Relaxed surfaces of BaCl2 (Pnma)

Miller indices refer to the conventional cell with roughly a = 7.9 Å, b = 4.8 Å, c = 9.5 Å. A slab's termination, or an adsorbate's site, needn't be the most stable one. Unless it was free, the lattice is the bulk crystal's, which may come from another functional.

A (011) slab (12 Ba and 24 Cl atoms), relaxed in r2SCAN:
36
Lattice="7.9044 0 0 0 10.5989 0 0 0 27.8538" pbc="T T F"
Cl 0.632 0.232 8.133
Cl 3.321 5.531 8.133
Cl 5.252 2.467 8.744
Cl 6.604 7.767 8.744
Ba 2.202 2.681 9.264
Ba 1.75 7.98 9.264
Ba 5.652 5.19 10.154
Ba 6.204 10.489 10.154
Cl 0.826 5.24 10.393
Cl 3.126 10.539 10.393
Cl 0.031 1.995 11.592
Cl 3.921 7.294 11.592
Cl 3.701 3.38 12.076
Cl 0.251 8.679 12.076
Cl 5.207 0.122 13.115
Cl 6.649 5.421 13.115
Ba 2.11 0.42 13.356
Ba 1.842 5.719 13.356
Ba 6.063 2.751 14.498
Ba 5.794 8.051 14.498
Cl 1.255 3.049 14.739
Cl 2.697 8.349 14.739
Cl 4.203 5.091 15.778
Cl 7.653 10.39 15.778
Cl 3.983 1.176 16.262
Cl 7.874 6.476 16.262
Cl 7.078 3.231 17.461
Cl 4.778 8.53 17.461
Ba 2.252 3.281 17.7
Ba 1.7 8.58 17.7
Ba 6.155 0.49 18.59
Ba 5.702 5.79 18.59
Cl 1.3 0.704 19.11
Cl 2.652 6.003 19.11
Cl 4.584 2.939 19.721
Cl 7.273 8.239 19.721

A (001) slab (8 Ba and 16 Cl atoms), relaxed in r2SCAN:
24
Lattice="4.7496 0 0 0 7.9044 0 0 0 33.2236" pbc="T T F"
Cl 3.562 4.124 7.916
Cl 1.187 1.085 8.611
Ba 1.187 5.896 8.641
Cl 3.562 6.85 10.277
Ba 3.562 2.033 10.405
Cl 1.187 4.13 11.135
Cl 1.187 0.111 12.681
Ba 3.562 5.908 13.215
Cl 3.562 2.75 13.475
Cl 1.187 5.011 14.949
Ba 1.187 1.905 15.298
Cl 3.562 7.641 15.878
Cl 3.562 3.689 17.346
Ba 1.187 5.857 17.926
Cl 1.187 1.059 18.274
Cl 3.562 6.702 19.749
Ba 3.562 1.956 20.009
Cl 1.187 4.064 20.542
Cl 1.187 0.177 22.088
Ba 3.562 5.985 22.819
Cl 3.562 2.898 22.946
Ba 1.187 1.944 24.583
Cl 1.187 5.038 24.612
Cl 3.562 0.172 25.307

A (111) slab (12 Ba and 24 Cl atoms), relaxed in r2SCAN:
36
Lattice="9.2216 0 0 2.4463 10.3127 0 0 0 27.2982" pbc="T T F"
Cl 3.105 4.111 8.357
Cl 4.601 8.864 8.496
Cl 4.632 0.999 8.7
Ba 1.699 1.437 9.501
Ba 2.533 6.854 9.525
Cl 10.319 9.556 9.848
Cl 8.785 5.965 10.068
Ba 7.219 8.667 10.335
Ba 5.585 3.369 10.389
Cl 5.227 6.34 11.035
Cl 8.52 2.525 11.205
Cl 2.736 3.347 11.721
Cl 5.393 0.843 12.042
Cl 4.51 9.958 12.217
Cl 2.105 7.19 12.473
Ba 10.624 10.193 12.98
Ba 9.322 4.925 13.142
Cl 7.837 7.791 13.47
Cl 6.277 4.129 13.828
Ba 4.792 6.995 14.156
Ba 3.49 1.727 14.318
Cl 2.788 4.73 14.825
Cl 9.604 1.962 15.081
Cl 6.275 0.764 15.256
Cl 2.157 8.573 15.577
Cl 5.594 9.395 16.093
Cl 8.887 5.58 16.264
Ba 8.529 8.551 16.909
Ba 6.895 3.253 16.963
Cl 5.329 5.955 17.231
Cl 3.795 2.364 17.45
Ba 0.748 0.17 17.797
Ba 2.359 5.065 17.773
Cl 7.036 0.608 18.598
Cl 9.513 3.055 18.803
Cl 11.009 7.809 18.942

A (010) slab (12 Ba and 24 Cl atoms), relaxed in r2SCAN:
36
Lattice="7.9044 0 0 0 9.4751 0 0 0 27.6739" pbc="T T F"
Cl 6.912 5.623 7.498
Cl 2.96 8.589 7.498
Cl 7.532 1.561 8.096
Cl 3.58 3.176 8.096
Ba 1.991 5.775 8.169
Ba 5.943 8.438 8.169
Ba 1.984 1.081 10.04
Ba 5.936 3.656 10.04
Cl 4.259 6.413 10.239
Cl 0.307 7.8 10.239
Cl 5.032 0.685 10.405
Cl 1.08 4.052 10.405
Cl 7.697 1.565 12.628
Cl 3.744 3.173 12.628
Cl 6.766 5.413 12.582
Cl 2.814 8.799 12.582
Ba 1.98 5.848 12.776
Ba 5.933 8.365 12.776
Ba 1.972 1.111 14.898
Ba 5.924 3.627 14.898
Cl 4.16 6.302 15.046
Cl 0.208 7.91 15.046
Cl 5.091 0.676 15.092
Cl 1.138 4.062 15.092
Cl 6.824 5.423 17.269
Cl 2.872 8.79 17.269
Cl 7.597 1.675 17.434
Cl 3.645 3.062 17.434
Ba 1.968 5.819 17.634
Ba 5.92 8.394 17.634
Ba 1.962 1.037 19.505
Ba 5.914 3.7 19.505
Cl 4.325 6.299 19.578
Cl 0.373 7.914 19.578
Cl 4.945 0.886 20.176
Cl 0.992 3.852 20.176

A (100) slab (16 Ba and 32 Cl atoms), relaxed in r2SCAN:
48
Lattice="9.4751 0 0 0 9.4991 0 0 0 32.0526" pbc="T T F"
Cl 8.002 1.417 8.15
Cl 2.166 8.303 8.616
Cl 5.018 3.591 8.991
Cl 5.751 8.096 9.336
Ba 8.792 8.572 9.803
Ba 3.847 0.951 10.044
Ba 3.655 6.021 10.188
Ba 7.918 3.467 10.265
Cl 0.538 5.724 10.566
Cl 0.876 1.485 10.883
Cl 6.323 1.278 11.92
Cl 6.271 5.745 11.957
Cl 3.133 8.279 12.341
Cl 3.105 3.683 12.402
Cl 8.885 8.323 12.952
Cl 8.766 3.555 13.286
Ba 1.128 5.922 13.947
Ba 1.114 1.202 14.025
Ba 5.969 8.255 14.04
Ba 5.783 3.576 14.15
Cl 4.08 1.12 14.844
Cl 4.054 5.991 14.938
Cl 7.87 1.117 15.793
Cl 7.926 6.007 15.802
Cl 1.605 3.632 16.259
Cl 1.549 8.242 16.251
Cl 5.421 8.257 17.114
Cl 5.395 3.629 17.209
Ba 3.692 1.174 17.902
Ba 8.361 3.547 18.027
Ba 3.507 5.994 18.013
Ba 8.347 8.327 18.105
Cl 0.709 1.195 18.767
Cl 0.59 5.926 19.1
Cl 6.37 1.067 19.65
Cl 6.342 5.97 19.712
Cl 3.152 3.472 20.133
Cl 3.204 8.504 20.096
Cl 8.599 3.265 21.17
Cl 8.937 8.524 21.487
Ba 1.557 1.283 21.788
Ba 5.82 8.227 21.865
Ba 5.628 3.798 22.009
Ba 0.683 5.676 22.25
Cl 3.724 6.153 22.717
Cl 4.457 1.158 23.061
Cl 7.309 5.946 23.436
Cl 1.473 3.333 23.902
